Relaxed structures: NbSF2

In NbSF2, one Nb atom in 8 was replaced by Sc or Ta. All runs used one cell of 32 atoms, in which the atoms and the lattice relaxed.

Sc substituting for Nb in NbSF2 (P4/mmm), 1 in 8, relaxed in PBEsol (Quantum ESPRESSO):
{"group": "I4/mmm", "cell": {"a": 11.457, "c": 9.404}, "sites": [["F", "8h", 0.1256, 0.1256, 0.5], ["F", "8h", 0.1263, 0.1263, 0], ["F", "16l", 0.1247, 0.3749, 0.5], ["Nb", "2b", 0, 0, 0.5], ["Nb", "4c", 0, 0.5, 0], ["Nb", "8h", 0.2495, 0.2495, 0], ["S", "4d", 0, 0.5, 0.25], ["S", "4e", 0, 0, 0.2582], ["S", "8f", 0.25, 0.25, 0.25], ["Sc", "2a", 0, 0, 0]]}

Ta substituting for Nb in NbSF2 (P4/mmm), 1 in 8, relaxed in PBEsol (Quantum ESPRESSO):
{"group": "I4/mmm", "cell": {"a": 11.461, "c": 9.355}, "sites": [["F", "8h", 0.1231, 0.1231, 0], ["F", "8h", 0.1248, 0.1248, 0.5], ["F", "16l", 0.125, 0.3748, 0], ["Nb", "2b", 0, 0, 0.5], ["Nb", "4c", 0, 0.5, 0], ["Nb", "8h", 0.2494, 0.2494, 0.5], ["S", "4d", 0, 0.5, 0.25], ["S", "4e", 0, 0, 0.2488], ["S", "8f", 0.25, 0.25, 0.25], ["Ta", "2a", 0, 0, 0]]}
